Relaxed surfaces of Ba3CdRu2O9 (P63/mmc)

Miller indices refer to the conventional cell with roughly a = 5.9 Å, c = 14.5 Å. A slab's termination, or an adsorbate's site, needn't be the most stable one. Unless it was free, the lattice is the bulk crystal's, which may come from another functional.

A (0001) slab with H2O added as an adsorbate (12 Ba, 4 Cd, 2 H, 37 O and 8 Ru atoms), relaxed in r2SCAN with the first 19 atoms held:
63
Lattice="5.8876 0 0 0 10.1975 0 0 0 30.3505" pbc="T T F"
Cd 0.002 10.106 6.608
O 0.061 1.591 8.022
O 4.441 3.901 7.997
O 1.45 3.969 8.031
O 2.988 6.764 8.049
O 1.476 9.153 7.971
O 4.389 9.219 7.983
Ba 0.001 6.771 8.246
Ba 2.942 1.569 8.28
Ru 0.006 3.32 8.819
Ru 2.946 8.385 8.891
O 5.851 4.871 10.16
O 4.622 2.55 10.305
O 1.3 2.599 10.326
Ba 2.945 5.077 10.25
O 1.63 7.665 10.32
O 4.278 7.705 10.321
O 2.913 10.012 10.254
Ba 0 10.146 10.305
Ru 5.882 3.421 11.62
Ru 2.94 8.528 11.624
O 4.461 4.265 12.529
Ba 2.938 1.701 12.597
O 1.349 4.349 12.551
Ba 5.884 6.819 12.628
O 1.534 9.345 12.588
O 4.303 9.419 12.591
O 2.984 7.001 12.739
O 0.03 1.92 12.766
Cd 5.884 0.01 13.941
Cd 2.943 5.097 13.911
O 2.91 3.185 15.085
O 5.839 8.304 15.109
O 4.549 5.865 15.246
Ba 2.942 8.485 15.224
O 1.594 0.755 15.295
O 4.369 0.838 15.335
Ba 0.001 3.401 15.252
O 1.431 5.976 15.272
Ru 2.941 1.686 16.235
Ru 0.003 6.778 16.221
O 1.623 2.505 17.517
Ba 2.93 5.158 17.546
O 4.538 7.565 17.512
O 1.28 7.653 17.547
Ba 5.876 0.027 17.603
O 4.189 2.565 17.558
O 0.049 5.297 17.601
O 2.953 0.245 17.697
Ru 2.896 1.791 19.035
Ru 5.863 6.902 18.955
Ba 5.849 3.534 19.575
Ba 2.972 8.539 19.656
O 1.436 1.167 19.831
O 2.824 3.523 19.83
O 5.719 8.534 19.811
O 4.343 1.208 19.864
O 4.441 6.022 19.854
O 1.444 6.185 19.901
Cd 2.911 5.2 21.242
H 0.649 8.964 21.254
H 1.345 0.035 21.728
O 1.388 9.274 21.836

A (0001) slab with NH3 added as an adsorbate (12 Ba, 4 Cd, 3 H, 1 N, 36 O and 8 Ru atoms), relaxed in r2SCAN with the first 19 atoms held:
64
Lattice="5.8876 0 0 0 10.1975 0 0 0 30.3505" pbc="T T F"
Cd 0.002 10.106 6.608
O 0.061 1.591 8.022
O 4.441 3.901 7.997
O 1.45 3.969 8.031
O 2.988 6.764 8.049
O 1.476 9.153 7.971
O 4.389 9.219 7.983
Ba 0.001 6.771 8.246
Ba 2.942 1.569 8.28
Ru 0.006 3.32 8.819
Ru 2.946 8.385 8.891
O 5.851 4.871 10.16
O 4.622 2.55 10.305
O 1.3 2.599 10.326
Ba 2.945 5.077 10.25
O 1.63 7.665 10.32
O 4.278 7.705 10.321
O 2.913 10.012 10.254
Ba 0 10.146 10.305
Ru 5.885 3.419 11.62
Ru 2.942 8.527 11.624
O 1.354 4.348 12.548
O 4.465 4.262 12.533
Ba 2.941 1.699 12.597
Ba 0 6.82 12.63
O 1.537 9.345 12.591
O 4.307 9.418 12.59
O 2.987 7 12.738
O 0.037 1.918 12.766
Cd 0 0.008 13.943
Cd 2.945 5.094 13.91
O 2.901 3.185 15.095
O 5.842 8.304 15.113
O 4.54 5.873 15.249
Ba 2.944 8.479 15.227
O 1.589 0.753 15.309
O 4.366 0.841 15.328
Ba 0.003 3.399 15.254
O 1.423 5.968 15.261
Ru 2.943 1.682 16.239
Ru 0.004 6.773 16.221
O 1.633 2.494 17.538
Ba 2.941 5.15 17.546
O 1.296 7.64 17.54
O 4.549 7.567 17.516
Ba 5.883 0.017 17.609
O 4.198 2.559 17.557
O 0.048 5.285 17.59
O 2.976 0.239 17.699
Ru 2.925 1.78 19.044
Ru 5.877 6.898 18.951
Ba 5.881 3.53 19.567
Ba 2.963 8.523 19.652
O 1.489 1.121 19.846
O 2.856 3.506 19.843
O 5.763 8.52 19.812
O 4.385 1.209 19.86
O 4.453 6.026 19.854
O 1.453 6.148 19.888
Cd 2.93 5.205 21.248
H 0.727 8.803 21.579
N 1.563 8.984 22.146
H 1.522 9.961 22.416
H 1.494 8.43 22.991

A (0001) slab with NH3 added as an adsorbate (12 Ba, 4 Cd, 3 H, 1 N, 36 O and 8 Ru atoms), relaxed in r2SCAN with the first 19 atoms held:
64
Lattice="5.8876 0 0 0 10.1975 0 0 0 30.3505" pbc="T T F"
Cd 0.002 10.106 6.608
O 0.061 1.591 8.022
O 4.441 3.901 7.997
O 1.45 3.969 8.031
O 2.988 6.764 8.049
O 1.476 9.153 7.971
O 4.389 9.219 7.983
Ba 0.001 6.771 8.246
Ba 2.942 1.569 8.28
Ru 0.006 3.32 8.819
Ru 2.946 8.385 8.891
O 5.851 4.871 10.16
O 4.622 2.55 10.305
O 1.3 2.599 10.326
Ba 2.945 5.077 10.25
O 1.63 7.665 10.32
O 4.278 7.705 10.321
O 2.913 10.012 10.254
Ba 0 10.146 10.305
Ru 5.881 3.419 11.62
Ru 2.94 8.527 11.624
O 4.458 4.258 12.53
Ba 2.937 1.7 12.597
O 1.346 4.35 12.552
Ba 5.882 6.82 12.63
O 1.531 9.341 12.588
O 4.3 9.421 12.593
O 2.987 6.999 12.737
O 0.035 1.917 12.764
Cd 5.884 0.009 13.942
Cd 2.94 5.096 13.909
O 2.891 3.191 15.096
O 5.827 8.309 15.115
O 4.55 5.864 15.238
Ba 2.941 8.482 15.224
O 1.601 0.746 15.295
O 4.377 0.86 15.333
Ba 5.885 3.402 15.251
O 1.433 5.989 15.266
Ru 2.94 1.686 16.236
Ru 5.887 6.775 16.22
O 1.617 2.488 17.527
Ba 2.929 5.157 17.546
O 4.532 7.558 17.511
O 1.276 7.651 17.546
Ba 5.872 0.016 17.605
O 4.18 2.569 17.564
O 0.046 5.288 17.588
O 2.97 0.242 17.694
Ru 2.901 1.781 19.04
Ru 5.859 6.9 18.955
Ba 5.86 3.533 19.565
Ba 2.949 8.532 19.651
O 1.46 1.121 19.831
O 2.81 3.506 19.839
O 5.734 8.52 19.812
O 4.355 1.215 19.87
O 4.44 6.013 19.853
O 1.44 6.163 19.891
Cd 2.912 5.199 21.245
H 0.713 8.943 21.576
N 1.56 9.195 22.095
H 1.541 0.008 22.185
H 1.487 8.803 23.026

A (0001) slab with NH3 added as an adsorbate (12 Ba, 4 Cd, 3 H, 1 N, 36 O and 8 Ru atoms), relaxed in r2SCAN with the first 19 atoms held:
64
Lattice="5.8876 0 0 0 10.1975 0 0 0 30.3505" pbc="T T F"
Cd 0.002 10.106 6.608
O 0.061 1.591 8.022
O 4.441 3.901 7.997
O 1.45 3.969 8.031
O 2.988 6.764 8.049
O 1.476 9.153 7.971
O 4.389 9.219 7.983
Ba 0.001 6.771 8.246
Ba 2.942 1.569 8.28
Ru 0.006 3.32 8.819
Ru 2.946 8.385 8.891
O 5.851 4.871 10.16
O 4.622 2.55 10.305
O 1.3 2.599 10.326
Ba 2.945 5.077 10.25
O 1.63 7.665 10.32
O 4.278 7.705 10.321
O 2.913 10.012 10.254
Ba 0 10.146 10.305
Ru 5.883 3.421 11.618
Ru 2.941 8.525 11.621
O 4.468 4.271 12.537
Ba 2.941 1.701 12.604
O 1.35 4.353 12.551
Ba 5.882 6.817 12.621
O 1.533 9.333 12.591
O 4.306 9.406 12.592
O 2.984 6.998 12.743
O 0.033 1.916 12.757
Cd 2.939 5.108 13.913
Cd 5.886 10.196 13.935
O 2.899 3.201 15.068
O 5.839 8.302 15.149
Ba 5.886 3.382 15.226
Ba 2.942 8.505 15.218
O 1.591 0.764 15.264
O 4.354 0.849 15.278
O 4.529 5.872 15.293
O 1.413 5.964 15.303
Ru 2.942 1.696 16.21
Ru 5.883 6.77 16.256
O 1.617 2.509 17.483
O 4.219 2.566 17.501
Ba 2.942 5.131 17.535
Ba 5.88 0.048 17.583
O 2.976 0.21 17.634
O 1.291 7.636 17.585
O 4.534 7.572 17.568
O 0.037 5.312 17.657
Ru 2.929 1.751 18.986
Ru 5.873 6.938 18.998
Ba 5.884 3.435 19.492
Ba 2.946 8.616 19.551
O 1.474 1.106 19.797
O 4.407 1.181 19.82
O 5.806 8.562 19.833
O 2.862 3.518 19.85
O 4.459 6.118 19.993
O 1.416 6.25 20.036
Cd 2.96 5.13 21.157
H 1.122 6.543 22.053
N 1.72 6.196 22.817
H 2.092 6.984 23.334
H 1.163 5.638 23.451

A (0001) slab (12 Ba, 4 Cd, 36 O and 8 Ru atoms), relaxed in r2SCAN with the first 19 atoms held:
60
Lattice="5.8876 0 0 0 10.1975 0 0 0 30.3505" pbc="T T F"
Cd 0.002 10.106 6.608
O 0.061 1.591 8.022
O 4.441 3.901 7.997
O 1.45 3.969 8.031
O 2.988 6.764 8.049
O 1.476 9.153 7.971
O 4.389 9.219 7.983
Ba 0.001 6.771 8.246
Ba 2.942 1.569 8.28
Ru 0.006 3.32 8.819
Ru 2.946 8.385 8.891
O 5.851 4.871 10.16
O 4.622 2.55 10.305
O 1.3 2.599 10.326
Ba 2.945 5.077 10.25
O 1.63 7.665 10.32
O 4.278 7.705 10.321
O 2.913 10.012 10.254
Ba 0 10.146 10.305
Ru 5.881 3.42 11.62
Ru 2.939 8.527 11.623
O 4.458 4.259 12.531
Ba 2.937 1.7 12.597
O 1.346 4.351 12.553
Ba 5.881 6.82 12.631
O 1.531 9.34 12.588
O 4.3 9.42 12.592
O 2.986 6.999 12.737
O 0.036 1.918 12.763
Cd 5.884 0.008 13.941
Cd 2.939 5.098 13.911
O 2.89 3.192 15.094
O 5.823 8.308 15.118
O 4.545 5.867 15.245
Ba 2.94 8.482 15.22
O 1.603 0.746 15.29
O 4.378 0.863 15.325
Ba 5.885 3.403 15.255
O 1.426 5.99 15.268
Ru 2.942 1.685 16.231
Ru 5.884 6.776 16.226
O 1.619 2.485 17.522
Ba 2.929 5.15 17.545
O 4.523 7.569 17.522
O 1.283 7.657 17.542
Ba 5.874 0.024 17.599
O 4.184 2.567 17.557
O 0.045 5.288 17.589
O 2.978 0.231 17.686
Ru 2.909 1.777 19.033
Ru 5.862 6.909 18.959
Ba 5.868 3.528 19.572
Ba 2.927 8.53 19.603
O 1.473 1.102 19.815
O 2.813 3.503 19.833
O 5.765 8.525 19.804
O 4.366 1.213 19.859
O 4.439 6.028 19.856
O 1.458 6.175 19.885
Cd 2.918 5.193 21.241
